Relaxed structures from a DFT study of Ca on Si's site in SiC (P63mc)

They can include metastable forms and reference structures, such as a clean host or a free molecule. Learned potentials proposed many of the starting structures, and made any amorphous part.

A periodic cell (C200CaSi199, charge -1, net moment 1 μB), relaxed in DD-r2SCAN (15.1% exact exchange):
400
Lattice="15.3472 0 0 -7.6736 13.291 0 0 0 20.0951" pbc="T T T"
Si 0 0.001 0
Si 3.069 0.001 0
Si 6.138 0.001 0
Si 9.209 0.001 -0.001
Si 12.277 0.001 -0.001
Si -1.536 2.659 0.002
Si 1.535 2.658 0.001
Si 4.603 2.658 0.001
Si 7.674 2.659 0.002
Si 10.743 2.659 0
Si -3.07 5.316 -0.001
Si -0.001 5.316 -0.001
Si 6.139 5.316 -0.001
Si 9.208 5.316 -0.001
Si -4.604 7.973 0
Si -6.139 10.633 -0.001
Si -3.07 10.633 -0.001
C 0 -0.001 1.884
C 3.069 -0.001 1.883
C 6.139 -0.001 1.884
C 9.209 0 1.881
C 12.276 0 1.881
C -1.536 2.659 1.884
C 1.535 2.658 1.885
C 4.603 2.658 1.885
C 7.674 2.659 1.884
C 10.743 2.658 1.884
C -3.07 5.315 1.883
C -0.001 5.317 1.881
C 3.069 5.318 1.879
C 6.139 5.317 1.881
C 9.208 5.315 1.883
C -1.534 7.972 1.88
C 1.535 7.974 1.88
C 4.603 7.974 1.88
C 7.673 7.972 1.88
C 10.743 7.972 1.882
C -6.14 10.633 1.883
C -3.069 10.633 1.883
C 0.002 10.632 1.878
C 3.069 10.633 1.881
C 6.136 10.632 1.878
Si -0.001 1.772 2.512
Si 3.069 1.768 2.517
Si 6.139 1.772 2.512
Si 9.208 1.772 2.513
Si 12.278 1.772 2.513
Si -1.534 4.43 2.513
Si 1.535 4.432 2.508
Si 4.603 4.432 2.508
Si 7.673 4.43 2.513
Si 10.743 4.43 2.513
Si -3.069 7.087 2.511
Si 0.001 7.088 2.51
Si 3.069 7.088 2.51
Si 6.137 7.088 2.51
Si 9.207 7.087 2.511
Si -4.604 9.744 2.507
Si -1.531 9.745 2.504
Si 1.535 9.746 2.509
Si 4.603 9.746 2.509
Si 7.669 9.745 2.504
Si -6.137 12.406 2.514
Si -3.072 12.406 2.514
Si 0.002 12.403 2.507
Si 3.069 12.405 2.511
Si 6.136 12.403 2.507
C -0.001 1.772 4.397
C 3.069 1.766 4.409
C 6.14 1.772 4.397
C 9.208 1.772 4.402
C 12.278 1.772 4.402
C -1.534 4.43 4.402
C 1.535 4.436 4.391
C 4.603 4.436 4.391
C 7.673 4.43 4.402
C 10.743 4.43 4.403
C -3.069 7.087 4.4
C 0.002 7.088 4.397
C 3.069 7.09 4.398
C 6.136 7.088 4.397
C 9.207 7.087 4.4
C -4.604 9.743 4.393
C -1.526 9.741 4.388
C 1.537 9.745 4.398
C 4.602 9.745 4.398
C 7.665 9.741 4.388
C -6.137 12.404 4.405
C -3.072 12.404 4.405
C 0.005 12.401 4.391
C 3.069 12.403 4.398
C 6.133 12.401 4.391
Si -1.533 2.656 5.028
Si 1.534 2.666 5.016
Si 4.604 2.666 5.016
Si 7.671 2.656 5.028
Si 10.743 2.657 5.026
Si -3.068 5.315 5.024
Si 0.002 5.316 5.022
Si 3.069 5.318 5.021
Si 6.136 5.316 5.022
Si 9.207 5.315 5.024
Si -4.604 7.973 5.02
Si -1.53 7.972 5.018
Si 1.536 7.974 5.021
Si 4.603 7.974 5.021
Si 7.669 7.972 5.018
Si -3.059 10.625 5
Si 0.004 10.632 5.018
Si 3.069 10.632 5.021
Si 6.135 10.632 5.018
Si 9.197 10.625 5
Si -1.527 13.287 5.014
Si 1.536 13.289 5.022
Si 4.603 13.289 5.022
Si 7.665 13.287 5.014
Si -4.604 13.289 5.056
C -1.533 2.657 6.911
C 1.534 2.679 6.879
C 4.604 2.679 6.879
C 7.672 2.657 6.911
C 10.743 2.658 6.908
C -3.069 5.315 6.907
C 0.001 5.32 6.902
C 3.069 5.321 6.903
C 6.138 5.32 6.902
C 9.207 5.315 6.907
C -1.528 7.969 6.899
C 1.536 7.975 6.904
C 4.603 7.975 6.904
C 7.667 7.969 6.899
C 10.743 7.971 6.906
C -3.047 10.611 6.87
C 0.004 10.63 6.903
C 3.069 10.632 6.904
C 6.135 10.63 6.903
C 9.186 10.611 6.87
C -1.515 13.28 6.879
C 1.539 13.289 6.902
C 4.599 13.289 6.902
C 7.653 13.28 6.879
C -4.604 13.285 6.975
Si 1.472 0.922 7.539
Si 4.667 0.922 7.539
Si 7.679 0.882 7.542
Si 10.743 0.883 7.537
Si 13.806 0.882 7.542
Si 0.002 3.55 7.544
Si 3.069 3.543 7.531
Si 6.136 3.55 7.544
Si 9.207 3.542 7.539
Si 12.279 3.542 7.539
Si -1.531 6.201 7.535
Si 1.535 6.203 7.536
Si 4.603 6.203 7.536
Si 7.669 6.201 7.535
Si 10.743 6.198 7.536
Si -3.06 8.848 7.526
Si 9.198 8.848 7.526
Si 0.003 8.86 7.534
Si 3.069 8.861 7.535
Si 6.136 8.86 7.534
Si -4.604 11.451 7.456
Si -1.532 11.521 7.523
Si 1.536 11.52 7.534
Si 4.602 11.52 7.534
Si 7.671 11.521 7.523
C 1.255 1.053 9.317
C 4.883 1.053 9.317
C -4.604 11.06 9.274
C 7.735 0.884 9.43
C 10.743 0.888 9.426
C 13.75 0.884 9.43
C 3.069 3.548 9.42
C 9.213 3.548 9.427
C 12.273 3.548 9.427
C -0.027 3.601 9.43
C 6.165 3.601 9.43
C -1.538 6.207 9.424
C 1.535 6.211 9.426
C 4.604 6.211 9.426
C 7.676 6.207 9.424
C 10.743 6.196 9.425
C -3.046 8.812 9.42
C 9.184 8.812 9.42
C 0.003 8.863 9.425
C 3.069 8.863 9.425
C 6.135 8.863 9.425
C -1.536 11.526 9.418
C 1.539 11.519 9.425
C 4.599 11.519 9.425
C 7.674 11.526 9.418
Ca -4.604 13.193 9.915
Si 6.179 0.039 10.035
Si 15.307 0.039 10.035
Si -1.537 2.663 10.043
Si 1.499 2.68 10.033
Si 4.639 2.68 10.033
Si 7.676 2.663 10.043
Si 10.743 2.659 10.046
Si -3.068 5.316 10.046
Si 3.069 5.313 10.044
Si 9.207 5.316 10.046
Si 1.538 7.977 10.047
Si 4.6 7.977 10.047
Si 10.743 7.96 10.046
Si 0.004 10.638 10.046
Si 3.069 10.632 10.047
Si 6.135 10.638 10.046
Si 9.229 0.002 10.051
Si 12.256 0.002 10.051
Si -0.007 5.336 10.05
Si 6.146 5.336 10.05
Si -1.517 7.958 10.051
Si 7.655 7.958 10.051
Si -3.011 10.564 10.062
Si 9.149 10.564 10.062
C -0.003 0.003 11.933
C 6.141 0.003 11.933
C 9.213 -0.001 11.937
C 12.272 -0.001 11.937
C -1.535 2.66 11.932
C 1.534 2.663 11.932
C 4.605 2.663 11.932
C 7.674 2.66 11.932
C 10.743 2.66 11.932
C -3.069 5.319 11.931
C 0 5.325 11.936
C 3.069 5.319 11.932
C 6.139 5.325 11.936
C 9.207 5.319 11.931
C -4.604 7.976 11.93
C -1.531 7.976 11.935
C 1.535 7.978 11.933
C 4.603 7.978 11.933
C 7.67 7.976 11.935
C -6.142 10.635 11.937
C -3.067 10.635 11.937
C 0 10.636 11.932
C 3.069 10.634 11.933
C 6.138 10.636 11.932
C 3.069 0 12.19
Si 0.006 1.773 12.558
Si 3.069 1.762 12.585
Si 6.132 1.773 12.558
Si 9.206 1.773 12.558
Si 12.279 1.773 12.558
Si -1.532 4.431 12.558
Si 1.535 4.427 12.558
Si 4.604 4.427 12.558
Si 7.671 4.431 12.558
Si 10.743 4.431 12.558
Si -3.068 7.09 12.559
Si 0.002 7.09 12.565
Si 3.069 7.088 12.559
Si 6.136 7.09 12.565
Si 9.207 7.09 12.559
Si -1.532 9.75 12.566
Si 1.535 9.749 12.56
Si 4.604 9.749 12.56
Si 7.671 9.75 12.566
Si -4.604 9.751 12.562
Si -6.131 12.422 12.598
Si -3.078 12.422 12.598
Si -0.004 12.412 12.56
Si 3.069 12.406 12.566
Si 6.142 12.412 12.56
C 10.743 4.432 14.449
C 0.002 1.773 14.457
C 3.069 1.805 14.486
C 6.137 1.773 14.457
C 9.208 1.774 14.451
C 12.278 1.774 14.451
C -1.535 4.432 14.451
C 1.533 4.437 14.453
C 4.606 4.437 14.453
C 7.673 4.432 14.451
C -3.07 7.09 14.451
C 0 7.091 14.455
C 3.069 7.091 14.451
C 6.138 7.091 14.455
C 9.208 7.09 14.451
C -1.532 9.745 14.455
C 1.535 9.748 14.451
C 4.603 9.748 14.451
C 7.67 9.745 14.455
C -4.604 9.751 14.455
C -6.167 12.391 14.491
C -3.042 12.391 14.491
C 0.005 12.406 14.454
C 3.069 12.406 14.456
C 6.133 12.406 14.454
Si 3.069 0.004 15.047
Si 6.145 -0.001 15.084
Si 9.209 0.002 15.071
Si 12.277 0.002 15.071
Si 15.341 -0.001 15.084
Si -1.532 2.658 15.07
Si 1.536 2.666 15.082
Si 4.602 2.666 15.082
Si 7.67 2.658 15.07
Si 10.743 2.659 15.069
Si -3.069 5.317 15.069
Si 0.001 5.318 15.071
Si 3.069 5.317 15.07
Si 6.138 5.318 15.071
Si 9.208 5.317 15.069
Si -4.604 7.979 15.071
Si -1.534 7.975 15.072
Si 1.535 7.976 15.071
Si 4.603 7.976 15.071
Si 7.672 7.975 15.072
Si -3.064 10.633 15.085
Si 0.001 10.636 15.072
Si 3.069 10.634 15.071
Si 6.137 10.636 15.072
Si 9.202 10.633 15.085
C 3.069 0.001 16.953
C 6.144 0.004 16.968
C 9.208 0.002 16.957
C 12.277 0.002 16.957
C 15.341 0.004 16.968
C -1.536 2.66 16.958
C 1.53 2.662 16.967
C 4.609 2.662 16.967
C 7.675 2.66 16.958
C 10.743 2.66 16.955
C -3.07 5.317 16.955
C -0.001 5.317 16.957
C 3.069 5.317 16.957
C 6.14 5.317 16.957
C 9.208 5.317 16.955
C -4.604 7.974 16.957
C -1.536 7.975 16.957
C 1.535 7.976 16.956
C 4.604 7.976 16.956
C 7.674 7.975 16.957
C -3.07 10.628 16.967
C 0 10.634 16.957
C 3.069 10.634 16.956
C 6.138 10.634 16.957
C 9.208 10.628 16.967
Si 1.536 0.886 17.584
Si 4.602 0.886 17.584
Si 7.675 0.889 17.588
Si 10.743 0.888 17.583
Si 13.811 0.889 17.588
Si -0.002 3.545 17.588
Si 3.069 3.544 17.586
Si 6.14 3.545 17.588
Si 9.208 3.545 17.583
Si 12.277 3.545 17.583
Si -1.535 6.202 17.583
Si 1.534 6.203 17.582
Si 4.604 6.203 17.582
Si 7.673 6.202 17.583
Si 10.743 6.202 17.582
Si -3.07 8.86 17.588
Si -0.001 8.861 17.582
Si 3.069 8.862 17.583
Si 6.139 8.861 17.582
Si 9.209 8.86 17.588
Si -4.604 11.523 17.584
Si -1.535 11.521 17.586
Si 1.535 11.521 17.583
Si 4.604 11.521 17.583
Si 7.674 11.521 17.586
C 1.535 0.886 19.476
C 4.604 0.886 19.476
C 7.675 0.888 19.478
C 10.743 0.888 19.473
C 13.811 0.888 19.478
C -0.002 3.545 19.478
C 3.069 3.545 19.476
C 6.14 3.545 19.478
C 9.209 3.545 19.474
C 12.277 3.545 19.474
C -1.536 6.202 19.473
C 1.534 6.203 19.473
C 4.605 6.203 19.473
C 7.674 6.202 19.473
C 10.743 6.202 19.473
C -3.07 8.859 19.477
C 0 8.86 19.472
C 3.069 8.861 19.473
C 6.139 8.86 19.472
C 9.208 8.859 19.477
C -4.604 11.519 19.476
C -1.534 11.519 19.476
C 1.535 11.52 19.473
C 4.603 11.52 19.473
C 7.673 11.519 19.476
Si 3.069 5.317 20.092
Si -1.535 7.973 20.093
Si 1.534 7.975 20.092
Si 4.604 7.975 20.092
Si 7.673 7.973 20.093
Si 0.001 10.633 20.092
Si 3.069 10.634 20.092
Si 6.138 10.633 20.092

A periodic cell (C200CaSi199, charge -2), relaxed in DD-r2SCAN (15.1% exact exchange):
400
Lattice="15.3472 0 0 -7.6736 13.291 0 0 0 20.0951" pbc="T T T"
Si 0.001 0.001 0
Si 3.069 0 0.001
Si 6.138 0.001 0
Si 9.209 0.001 -0.001
Si 12.277 0.001 -0.001
Si -1.536 2.659 0.002
Si 1.534 2.658 0.001
Si 4.604 2.658 0.001
Si 7.675 2.659 0.002
Si 10.743 2.659 0
Si -3.07 5.316 0
Si -0.002 5.317 -0.001
Si 6.14 5.317 -0.001
Si 9.208 5.316 0
Si -4.604 7.973 0.002
Si -1.536 7.973 -0.001
Si 7.674 7.973 -0.001
Si -6.138 10.634 0
Si -3.07 10.634 0
C 0 0 1.883
C 3.069 0 1.881
C 6.139 0 1.883
C 9.21 0.001 1.88
C 12.276 0.001 1.88
C -1.537 2.659 1.883
C 1.535 2.659 1.883
C 4.603 2.659 1.883
C 7.675 2.659 1.883
C 10.743 2.659 1.884
C -3.07 5.316 1.884
C -0.002 5.318 1.88
C 3.069 5.319 1.877
C 6.14 5.318 1.88
C 9.208 5.316 1.884
C -4.604 7.973 1.883
C -1.535 7.973 1.88
C 1.535 7.975 1.88
C 4.604 7.975 1.88
C 7.673 7.973 1.88
C -6.14 10.633 1.883
C -3.069 10.633 1.883
C 0.002 10.632 1.877
C 3.069 10.633 1.88
C 6.136 10.632 1.877
Si -0.001 1.773 2.513
Si 3.069 1.769 2.518
Si 6.139 1.773 2.513
Si 9.208 1.772 2.515
Si 12.278 1.772 2.515
Si -1.535 4.43 2.515
Si 1.535 4.433 2.508
Si 4.603 4.433 2.508
Si 7.673 4.43 2.515
Si 10.743 4.431 2.515
Si -3.07 7.089 2.515
Si 0 7.089 2.512
Si 3.069 7.089 2.511
Si 6.138 7.089 2.512
Si 9.208 7.089 2.515
Si -4.604 9.746 2.513
Si -1.533 9.746 2.508
Si 1.535 9.747 2.511
Si 4.603 9.747 2.511
Si 7.671 9.746 2.508
Si -6.136 12.407 2.518
Si -3.073 12.407 2.518
Si 0.002 12.404 2.508
Si 3.069 12.405 2.512
Si 6.137 12.404 2.508
C -0.002 1.773 4.396
C 3.069 1.77 4.403
C 6.14 1.773 4.396
C 9.208 1.772 4.402
C 12.278 1.772 4.402
C -1.535 4.431 4.402
C 1.535 4.438 4.389
C 4.604 4.438 4.389
C 7.673 4.431 4.402
C 10.743 4.431 4.404
C -3.069 7.089 4.402
C 0.001 7.089 4.398
C 3.069 7.091 4.398
C 6.137 7.089 4.398
C 9.208 7.089 4.402
C -4.604 9.745 4.396
C -1.528 9.743 4.389
C 1.536 9.746 4.398
C 4.602 9.746 4.398
C 7.667 9.743 4.389
C -6.137 12.407 4.403
C -3.072 12.407 4.403
C 0.006 12.401 4.389
C 3.069 12.404 4.398
C 6.132 12.401 4.389
Si -1.532 2.657 5.029
Si 1.536 2.667 5.015
Si 4.603 2.667 5.015
Si 7.67 2.657 5.029
Si 10.743 2.657 5.028
Si -3.069 5.317 5.028
Si 0.002 5.318 5.024
Si 3.069 5.319 5.022
Si 6.136 5.318 5.024
Si 9.207 5.317 5.028
Si -4.604 7.978 5.029
Si -1.533 7.976 5.024
Si 1.535 7.975 5.023
Si 4.603 7.975 5.023
Si 7.671 7.976 5.024
Si -3.062 10.63 5.015
Si 0.002 10.632 5.022
Si 3.069 10.632 5.023
Si 6.137 10.632 5.022
Si 9.2 10.63 5.015
Si -1.528 13.286 5.015
Si 1.535 13.289 5.024
Si 4.604 13.289 5.024
Si 7.667 13.286 5.015
Si 3.069 0 5.066
C -1.534 2.658 6.911
C 1.533 2.683 6.874
C 4.605 2.683 6.874
C 7.672 2.658 6.911
C 10.743 2.658 6.909
C -3.069 5.317 6.909
C -0.001 5.321 6.902
C 3.069 5.322 6.902
C 6.139 5.321 6.902
C 9.207 5.317 6.909
C -4.604 7.976 6.911
C -1.531 7.972 6.902
C 1.535 7.975 6.904
C 4.603 7.975 6.904
C 7.669 7.972 6.902
C -3.049 10.62 6.874
C 0.005 10.63 6.902
C 3.069 10.632 6.904
C 6.134 10.63 6.902
C 9.188 10.62 6.874
C -1.513 13.28 6.874
C 1.539 13.289 6.902
C 4.6 13.289 6.902
C 7.652 13.28 6.874
C 3.069 0 6.96
Si 1.478 0.919 7.532
Si 4.66 0.919 7.532
Si 7.675 0.881 7.544
Si 10.743 0.882 7.537
Si 13.81 0.881 7.544
Si 0.004 3.549 7.544
Si 3.069 3.541 7.527
Si 6.135 3.549 7.544
Si 9.206 3.543 7.54
Si 12.279 3.543 7.54
Si -1.532 6.205 7.538
Si 1.535 6.203 7.536
Si 4.604 6.203 7.536
Si 7.67 6.205 7.538
Si 10.743 6.205 7.54
Si -3.064 8.862 7.544
Si 0 8.861 7.536
Si 3.069 8.861 7.535
Si 6.138 8.861 7.536
Si 9.202 8.862 7.544
Si -4.604 11.454 7.532
Si -1.538 11.521 7.527
Si 1.535 11.519 7.536
Si 4.604 11.519 7.536
Si 7.676 11.521 7.527
C 1.225 1.065 9.298
C 4.913 1.065 9.298
C -4.604 11.162 9.297
C 7.741 0.881 9.43
C 10.743 0.886 9.426
C 13.745 0.881 9.43
C 3.069 3.543 9.417
C 9.213 3.548 9.427
C 12.272 3.548 9.427
C -0.03 3.605 9.43
C 6.168 3.605 9.43
C -1.535 6.203 9.426
C 1.536 6.208 9.426
C 4.603 6.208 9.426
C 7.673 6.203 9.426
C 10.743 6.197 9.427
C -3.032 8.805 9.43
C 9.17 8.805 9.43
C 0.005 8.859 9.426
C 3.069 8.861 9.425
C 6.133 8.859 9.426
C -1.536 11.52 9.417
C 1.539 11.515 9.426
C 4.599 11.515 9.426
C 7.675 11.52 9.417
Ca 3.069 0 9.966
Si 6.179 0.029 10.024
Si 15.306 0.029 10.024
Si 1.489 2.679 10.024
Si 4.649 2.679 10.024
Si 7.676 2.66 10.04
Si 10.743 2.657 10.044
Si 13.81 2.66 10.04
Si -3.069 5.317 10.044
Si -0.01 5.337 10.049
Si 3.069 5.309 10.042
Si 6.148 5.337 10.049
Si 9.207 5.317 10.044
Si -1.522 7.957 10.049
Si 1.537 7.976 10.045
Si 4.601 7.976 10.045
Si 7.661 7.957 10.049
Si 10.743 7.972 10.04
Si -3.075 10.584 10.024
Si -0.007 10.637 10.042
Si 3.069 10.63 10.046
Si 6.145 10.637 10.042
Si 9.213 10.584 10.024
Si 1.556 13.289 10.049
Si 4.582 13.289 10.049
C -0.001 0 11.93
C 6.14 0 11.93
C -1.535 2.658 11.931
C 1.534 2.659 11.93
C 4.604 2.659 11.93
C 7.673 2.658 11.931
C 10.743 2.658 11.931
C -3.069 5.317 11.931
C 0 5.323 11.937
C 3.069 5.316 11.931
C 6.138 5.323 11.937
C 9.207 5.317 11.931
C -4.604 7.975 11.931
C -1.529 7.972 11.937
C 1.535 7.975 11.933
C 4.603 7.975 11.933
C 7.668 7.972 11.937
C -6.14 10.632 11.93
C -3.069 10.632 11.93
C 0 10.633 11.931
C 3.069 10.632 11.933
C 6.139 10.633 11.931
C 1.54 13.288 11.937
C 4.599 13.288 11.937
C 3.069 0 12.237
Si 0.007 1.768 12.555
Si 3.069 1.763 12.597
Si 6.131 1.768 12.555
Si 9.206 1.771 12.556
Si 12.28 1.771 12.556
Si -1.533 4.429 12.556
Si 1.534 4.423 12.555
Si 4.604 4.423 12.555
Si 7.671 4.429 12.556
Si 10.743 4.431 12.555
Si -3.07 7.091 12.556
Si 0.001 7.089 12.564
Si 3.069 7.086 12.557
Si 6.137 7.089 12.564
Si 9.208 7.091 12.556
Si 1.532 9.748 12.557
Si 4.606 9.748 12.557
Si -4.604 9.756 12.555
Si -1.542 9.75 12.555
Si 7.68 9.75 12.555
Si -6.131 12.41 12.597
Si -3.078 12.41 12.597
Si -0.006 12.409 12.555
Si 3.069 12.404 12.564
Si 6.145 12.409 12.555
C 10.743 4.431 14.449
C 0.002 1.771 14.456
C 3.069 1.811 14.495
C 6.136 1.771 14.456
C 9.208 1.772 14.451
C 12.277 1.772 14.451
C -1.535 4.43 14.451
C 1.532 4.436 14.453
C 4.606 4.436 14.453
C 7.673 4.43 14.451
C -3.07 7.089 14.451
C 0.001 7.089 14.455
C 3.069 7.089 14.451
C 6.137 7.089 14.455
C 9.208 7.089 14.451
C -4.604 9.75 14.456
C -1.532 9.742 14.453
C 1.535 9.747 14.451
C 4.603 9.747 14.451
C 7.67 9.742 14.453
C -6.172 12.386 14.495
C -3.037 12.386 14.495
C 0.005 12.405 14.453
C 3.069 12.404 14.455
C 6.133 12.405 14.453
Si 3.069 0 15.035
Si 9.208 -0.001 15.069
Si 12.277 -0.001 15.069
Si -1.531 2.656 15.068
Si 1.535 2.666 15.083
Si 4.604 2.666 15.083
Si 7.67 2.656 15.068
Si 10.743 2.658 15.067
Si -3.069 5.317 15.067
Si 0 5.317 15.069
Si 3.069 5.316 15.068
Si 6.138 5.317 15.069
Si 9.208 5.317 15.067
Si -4.604 7.979 15.068
Si -1.534 7.975 15.069
Si 1.535 7.975 15.069
Si 4.603 7.975 15.069
Si 7.673 7.975 15.069
Si -3.063 10.63 15.083
Si -0.001 10.633 15.068
Si 3.069 10.632 15.069
Si 6.139 10.633 15.068
Si 9.201 10.63 15.083
Si -1.529 13.287 15.083
Si 7.667 13.287 15.083
C 3.069 0 16.949
C 6.145 0.003 16.968
C 9.209 0.001 16.957
C 12.277 0.001 16.957
C 15.341 0.003 16.968
C -1.537 2.659 16.957
C 1.529 2.662 16.968
C 4.61 2.662 16.968
C 7.675 2.659 16.957
C 10.743 2.659 16.955
C -3.07 5.316 16.955
C -0.002 5.316 16.957
C 3.069 5.317 16.956
C 6.14 5.316 16.957
C 9.209 5.316 16.955
C -4.604 7.973 16.957
C -1.536 7.974 16.957
C 1.535 7.975 16.955
C 4.604 7.975 16.955
C 7.674 7.974 16.957
C -3.069 10.626 16.968
C 0 10.633 16.956
C 3.069 10.633 16.955
C 6.139 10.633 16.956
C 9.208 10.626 16.968
Si 1.537 0.885 17.582
Si 4.601 0.885 17.582
Si 7.674 0.888 17.588
Si 10.743 0.887 17.582
Si 13.811 0.888 17.588
Si -0.002 3.545 17.588
Si 3.069 3.543 17.586
Si 6.141 3.545 17.588
Si 9.208 3.545 17.582
Si 12.277 3.545 17.582
Si -1.535 6.202 17.582
Si 1.534 6.202 17.581
Si 4.604 6.202 17.581
Si 7.674 6.202 17.582
Si 10.743 6.202 17.582
Si -3.071 8.859 17.588
Si -0.001 8.861 17.581
Si 3.069 8.861 17.582
Si 6.139 8.861 17.581
Si 9.209 8.859 17.588
Si -4.604 11.522 17.582
Si -1.536 11.52 17.586
Si 1.534 11.52 17.581
Si 4.604 11.52 17.581
Si 7.674 11.52 17.586
C 1.535 0.886 19.475
C 4.604 0.886 19.475
C 7.675 0.888 19.478
C 10.743 0.888 19.473
C 13.81 0.888 19.478
C -0.003 3.545 19.478
C 3.069 3.545 19.476
C 6.141 3.545 19.478
C 9.209 3.545 19.474
C 12.277 3.545 19.474
C -1.536 6.202 19.473
C 1.534 6.203 19.472
C 4.605 6.203 19.472
C 7.674 6.202 19.473
C 10.743 6.202 19.474
C -3.07 8.858 19.478
C -0.001 8.86 19.472
C 3.069 8.861 19.472
C 6.139 8.86 19.472
C 9.209 8.858 19.478
C -4.604 11.519 19.475
C -1.534 11.519 19.476
C 1.535 11.52 19.472
C 4.603 11.52 19.472
C 7.673 11.519 19.476
Si 3.069 5.317 20.092
Si 1.534 7.975 20.093
Si 4.604 7.975 20.093
Si 0 10.633 20.092
Si 3.069 10.634 20.093
Si 6.138 10.633 20.092
